Relaxed structures: P-31c Ti6O(10-10) on P213 PtAl(100)

1 cell of Ti6O(10-10) on 2 of PtAl(100), with [1-210] along [010]; the film is strained by +3.2% and −4.5% in the plane and +1.5% along its normal. The learned potential PET-MAD placed the film on the substrate, for up to three pairs of terminations. DFT then relaxed up to 6 Å on each side of the interface, with the rest of the substrate held and the rest of the film rigid, and the same atoms of each slab alone.

The interface (20 Al, 6 O, 20 Pt and 36 Ti atoms), relaxed in r2SCAN+rVV10:
82
Lattice="4.8691 0 0 0 9.7383 0 0 0 38.4" pbc="T T F"
Al 4.382 1.974 7.14
Al 4.382 6.844 7.14
Pt 1.983 2.855 7.189
Pt 1.983 7.724 7.189
Al 2.015 0.453 7.875
Al 2.015 5.322 7.875
Pt 4.454 4.41 7.965
Pt 4.454 9.28 7.965
Al 2.918 2.905 9.501
Al 2.918 7.774 9.501
Pt 0.466 1.947 9.561
Pt 0.466 6.816 9.561
Pt 2.888 0.461 10.413
Al 0.457 4.391 10.399
Pt 2.888 5.33 10.413
Al 0.457 9.261 10.399
Al 4.411 1.976 11.927
Pt 1.972 2.897 11.923
Al 4.411 6.846 11.927
Pt 1.972 7.766 11.923
Al 1.972 0.455 12.83
Pt 4.404 4.412 12.831
Al 1.972 5.327 12.834
Pt 4.402 9.277 12.828
Pt 0.464 1.979 14.324
Al 2.891 2.919 14.348
Pt 0.461 6.849 14.336
Al 2.888 7.788 14.357
Pt 2.877 0.487 15.286
Al 0.432 4.433 15.303
Pt 2.89 5.353 15.293
Al 0.418 9.301 15.297
Al 4.424 1.979 16.696
Al 4.415 6.86 16.73
Pt 1.955 3.01 16.78
Pt 1.936 7.905 16.781
Al 1.921 0.722 17.796
Al 1.922 5.618 17.761
Pt 4.457 4.254 17.944
Pt 4.402 9.146 17.939
Ti 2.143 3.511 19.345
Ti 4.328 1.531 19.393
Ti 2.095 8.348 19.405
Ti 4.322 6.334 19.452
Ti 1.742 1.295 20.94
Ti 1.731 5.999 20.892
O 3.237 7.41 20.85
Ti 4.752 8.817 20.885
Ti 4.766 3.782 20.959
Ti 4.157 6.19 22.325
Ti 2.337 8.654 22.308
Ti 4.12 1.239 22.434
O 0.831 2.54 22.395
Ti 2.401 3.85 22.425
Ti 1.687 1.264 23.827
Ti 4.823 3.823 23.82
Ti 1.705 6.153 23.95
Ti 4.806 8.668 23.945
Ti 4.129 1.313 25.402
Ti 2.392 3.77 25.401
Ti 4.105 6.118 25.353
O 0.824 7.414 25.381
Ti 2.411 8.714 25.355
Ti 1.714 6.169 26.814
Ti 4.805 8.653 26.818
Ti 1.691 1.208 26.871
O 3.26 2.543 26.864
Ti 4.827 3.881 26.867
Ti 4.19 1.329 28.291
Ti 2.333 3.757 28.291
Ti 4.103 6.16 28.409
Ti 2.416 8.655 28.407
Ti 1.663 6.053 29.73
Ti 4.853 8.767 29.737
O 3.26 7.408 29.907
Ti 1.848 1.277 29.961
Ti 4.682 3.796 29.959
Ti 4.36 6.286 31.208
Ti 2.167 8.529 31.209
Ti 4.327 1.193 31.282
O 0.834 2.536 31.27
Ti 2.203 3.891 31.275

The strained slab of P-31c Ti6O(10-10) alone (6 O and 36 Ti atoms), relaxed in r2SCAN+rVV10:
42
Lattice="4.8691 0 0 0 9.7383 0 0 0 25.6" pbc="T T F"
Ti 4.317 1.321 6.898
Ti 2.193 3.805 6.898
Ti 4.319 6.212 6.968
Ti 2.191 8.651 6.968
O 3.255 7.432 8.243
Ti 1.697 1.381 8.344
Ti 4.813 3.743 8.344
Ti 1.649 6.117 8.35
Ti 4.86 8.747 8.349
Ti 4.13 1.254 9.802
Ti 2.38 3.872 9.801
Ti 4.113 6.19 9.769
Ti 2.398 8.674 9.77
O 0.821 2.563 9.861
Ti 1.707 1.282 11.235
Ti 4.803 3.844 11.235
Ti 1.695 6.167 11.369
Ti 4.816 8.698 11.369
Ti 4.126 1.332 12.828
Ti 2.388 3.789 12.827
Ti 4.102 6.137 12.778
O 0.821 7.433 12.807
Ti 2.408 8.733 12.781
Ti 1.711 6.189 14.24
Ti 4.802 8.672 14.243
Ti 1.688 1.227 14.297
O 3.256 2.563 14.29
Ti 4.824 3.9 14.293
Ti 4.187 1.348 15.717
Ti 2.329 3.776 15.717
Ti 4.099 6.179 15.835
Ti 2.413 8.674 15.833
Ti 1.659 6.073 17.156
Ti 4.85 8.786 17.163
O 3.257 7.427 17.333
Ti 1.844 1.296 17.387
Ti 4.679 3.815 17.385
Ti 4.357 6.305 18.633
Ti 2.164 8.548 18.634
Ti 4.324 1.212 18.708
O 0.831 2.555 18.696
Ti 2.2 3.91 18.701

The interface (20 Al, 6 O, 20 Pt and 36 Ti atoms), relaxed in r2SCAN+rVV10:
82
Lattice="4.8691 0 0 0 9.7383 0 0 0 38.4" pbc="T T F"
Al 4.382 1.974 7.087
Pt 1.983 2.855 7.136
Al 4.382 6.844 7.087
Pt 1.983 7.724 7.136
Al 2.015 0.453 7.822
Al 2.015 5.322 7.822
Pt 4.454 4.41 7.912
Pt 4.454 9.28 7.912
Al 2.918 2.905 9.448
Al 2.918 7.774 9.448
Pt 0.466 1.947 9.508
Pt 0.466 6.816 9.508
Al 0.457 4.391 10.347
Al 0.457 9.261 10.347
Pt 2.888 0.461 10.36
Pt 2.888 5.33 10.36
Al 4.411 1.976 11.874
Pt 1.972 2.897 11.87
Al 4.411 6.846 11.874
Pt 1.972 7.766 11.87
Al 1.97 0.454 12.778
Pt 4.409 4.408 12.777
Al 1.975 5.323 12.78
Pt 4.4 9.276 12.773
Pt 0.467 1.977 14.277
Al 2.896 2.907 14.298
Pt 0.458 6.835 14.286
Al 2.885 7.781 14.303
Pt 2.869 0.474 15.22
Pt 2.903 5.345 15.231
Al 0.431 9.292 15.229
Al 0.439 4.42 15.252
Al 4.422 1.972 16.662
Pt 1.968 2.995 16.73
Al 4.409 6.867 16.699
Pt 1.924 7.861 16.743
Al 1.899 0.724 17.739
Al 1.915 5.508 17.664
Pt 4.345 9.272 17.734
Pt 4.462 4.235 17.892
Ti 2.181 8.324 19.298
Ti 4.346 1.502 19.415
Ti 2.069 3.444 19.394
Ti 4.119 6.221 19.437
O 0.722 7.308 20.043
O 3.209 2.49 20.831
Ti 1.738 1.021 20.887
Ti 1.769 5.93 20.93
Ti 4.615 8.786 20.879
Ti 4.708 3.921 20.959
Ti 4.12 1.311 22.334
Ti 2.307 3.644 22.335
Ti 4.065 6.101 22.538
Ti 2.347 8.59 22.504
Ti 1.63 6.002 23.894
O 3.205 7.356 23.945
Ti 4.786 8.702 23.876
Ti 1.684 1.237 23.965
Ti 4.742 3.731 23.966
Ti 4.059 1.183 25.42
O 0.776 2.484 25.402
Ti 2.361 3.791 25.418
Ti 4.083 6.12 25.377
Ti 2.342 8.584 25.379
Ti 1.653 1.232 26.842
Ti 4.768 3.734 26.844
Ti 1.628 6.076 26.947
Ti 4.798 8.623 26.945
Ti 4.087 1.258 28.437
Ti 2.338 3.698 28.434
Ti 4.064 6.068 28.38
O 0.777 7.351 28.377
Ti 2.357 8.636 28.381
Ti 1.635 1.133 29.809
Ti 4.784 3.828 29.812
Ti 1.672 6.143 29.856
Ti 4.755 8.55 29.863
O 3.212 2.479 29.984
Ti 4.303 1.26 31.244
Ti 2.12 3.692 31.243
Ti 4.27 6.057 31.316
Ti 2.163 8.634 31.313

The strained slab of P-31c Ti6O(10-10) alone (6 O and 36 Ti atoms), relaxed in r2SCAN+rVV10:
42
Lattice="4.8691 0 0 0 9.7383 0 0 0 25.6" pbc="T T F"
Ti 4.383 5.887 6.823
Ti 2.081 8.777 6.831
O 0.796 7.332 6.934
Ti 4.301 1.304 6.989
Ti 2.155 3.622 6.988
Ti 1.898 6.096 8.183
Ti 4.564 8.565 8.184
O 3.228 2.463 8.282
Ti 1.603 1.138 8.461
Ti 4.85 3.792 8.459
Ti 4.071 1.225 9.77
Ti 2.383 3.701 9.771
Ti 4.149 6.125 9.881
Ti 2.306 8.541 9.882
Ti 1.662 5.988 11.253
O 3.228 7.333 11.32
Ti 4.793 8.679 11.257
Ti 1.683 1.201 11.364
Ti 4.772 3.726 11.363
Ti 4.074 1.162 12.815
O 0.792 2.464 12.796
Ti 2.377 3.771 12.812
Ti 4.099 6.1 12.772
Ti 2.357 8.564 12.774
Ti 1.669 1.212 14.236
Ti 4.784 3.714 14.239
Ti 1.644 6.055 14.342
Ti 4.814 8.603 14.34
Ti 4.103 1.238 15.831
Ti 2.354 3.678 15.828
Ti 4.08 6.048 15.775
O 0.793 7.331 15.772
Ti 2.373 8.616 15.775
Ti 1.651 1.112 17.204
Ti 4.8 3.808 17.207
Ti 1.688 6.123 17.251
Ti 4.771 8.53 17.258
O 3.228 2.458 17.379
Ti 4.319 1.24 18.639
Ti 2.136 3.672 18.638
Ti 4.286 6.036 18.71
Ti 2.179 8.614 18.708

The interface (20 Al, 6 O, 20 Pt and 36 Ti atoms), relaxed in r2SCAN+rVV10:
82
Lattice="4.8691 0 0 0 9.7383 0 0 0 38.4" pbc="T T F"
Al 4.382 1.974 6.745
Al 4.382 6.844 6.745
Pt 1.983 2.855 6.794
Pt 1.983 7.724 6.794
Al 2.015 0.453 7.48
Al 2.015 5.322 7.48
Pt 4.454 4.41 7.57
Pt 4.454 9.28 7.57
Al 2.918 2.905 9.106
Al 2.918 7.774 9.106
Pt 0.466 1.947 9.166
Pt 0.466 6.816 9.166
Pt 2.888 0.461 10.018
Al 0.457 4.391 10.004
Pt 2.888 5.33 10.018
Al 0.457 9.261 10.004
Al 4.411 1.976 11.532
Pt 1.972 2.897 11.528
Al 4.411 6.846 11.532
Pt 1.972 7.766 11.528
Al 1.955 0.458 12.41
Pt 4.408 4.407 12.443
Pt 4.405 9.264 12.409
Al 1.982 5.324 12.462
Pt 0.441 6.791 13.947
Al 2.905 7.725 13.936
Pt 0.472 1.997 13.954
Al 2.898 2.937 13.974
Pt 2.937 0.442 14.789
Al 0.453 9.275 14.834
Al 0.458 4.443 14.952
Pt 2.945 5.35 14.96
Al 4.323 2.012 16.343
Pt 1.874 7.764 16.291
Pt 1.944 2.98 16.422
Al 4.387 6.87 16.701
Al 2.076 0.434 17.137
Al 2.038 5.413 17.405
Pt 4.496 9.369 17.494
Pt 4.449 4.41 17.575
Ti 0.847 2.149 18.66
Ti 2.304 7.969 18.842
Ti 3.302 1.294 19.554
Ti 3.901 6.498 19.757
Ti 0.953 4.54 19.863
O 2.122 2.883 19.969
Ti 0.397 9.187 19.968
Ti 3.41 3.953 21.129
Ti 1.107 1.749 21.382
Ti 1.39 6.577 21.371
O 4.582 7.763 21.369
Ti 2.957 9.028 21.478
Ti 3.771 6.411 22.743
Ti 0.582 8.984 22.841
Ti 3.72 1.611 22.942
Ti 0.654 4.13 22.951
Ti 1.334 1.556 24.34
Ti 3.028 4.153 24.338
O 4.617 2.857 24.366
Ti 1.315 6.501 24.386
Ti 3.053 8.958 24.387
Ti 3.748 1.627 25.822
Ti 0.62 4.09 25.82
O 2.182 7.727 25.845
Ti 3.767 6.419 25.861
Ti 0.595 9.028 25.863
Ti 1.318 6.474 27.253
Ti 3.095 8.94 27.311
Ti 1.327 1.595 27.402
Ti 3.034 4.105 27.399
Ti 3.764 1.499 28.764
O 2.183 2.826 28.847
Ti 0.619 4.186 28.833
Ti 3.826 6.5 28.817
Ti 0.739 9.015 28.979
Ti 1.469 6.503 30.169
Ti 1.132 1.776 30.258
Ti 3.08 4.024 30.274
O 4.721 7.691 30.347
Ti 3.226 9.03 30.3
Ti 3.816 6.367 31.572
Ti 0.81 4.388 31.684

The strained slab of P-31c Ti6O(10-10) alone (6 O and 36 Ti atoms), relaxed in r2SCAN+rVV10:
42
Lattice="4.8691 0 0 0 9.7383 0 0 0 26.88" pbc="T T F"
Ti 3.287 9.252 6.842
Ti 1.435 1.483 6.993
O 2.35 2.801 8.244
Ti 0.936 4.226 8.179
Ti 3.982 1.621 8.307
Ti 3.634 6.558 8.32
Ti 0.692 8.89 8.262
Ti 3.294 4.161 9.568
Ti 3.109 9.058 9.641
Ti 1.417 1.644 9.741
O 4.684 7.686 9.697
Ti 1.395 6.362 9.791
Ti 0.68 8.971 11.124
Ti 3.801 6.485 11.15
Ti 3.807 1.565 11.299
Ti 0.69 4.061 11.251
Ti 1.383 1.543 12.679
O 4.665 2.843 12.705
Ti 3.077 4.139 12.676
Ti 1.363 6.487 12.725
Ti 3.101 8.944 12.726
Ti 3.796 1.613 14.161
Ti 0.669 4.076 14.159
Ti 3.816 6.405 14.2
O 2.231 7.713 14.184
Ti 0.644 9.014 14.202
Ti 1.367 6.46 15.591
Ti 3.143 8.926 15.65
Ti 1.376 1.581 15.74
Ti 3.082 4.092 15.738
Ti 3.812 1.485 17.103
O 2.232 2.812 17.186
Ti 0.667 4.172 17.172
Ti 3.874 6.486 17.156
Ti 0.787 9.001 17.318
Ti 1.517 6.49 18.508
Ti 1.181 1.763 18.597
Ti 3.129 4.01 18.613
Ti 3.274 9.017 18.638
O 4.769 7.677 18.685
Ti 3.864 6.353 19.91
Ti 0.859 4.375 20.022
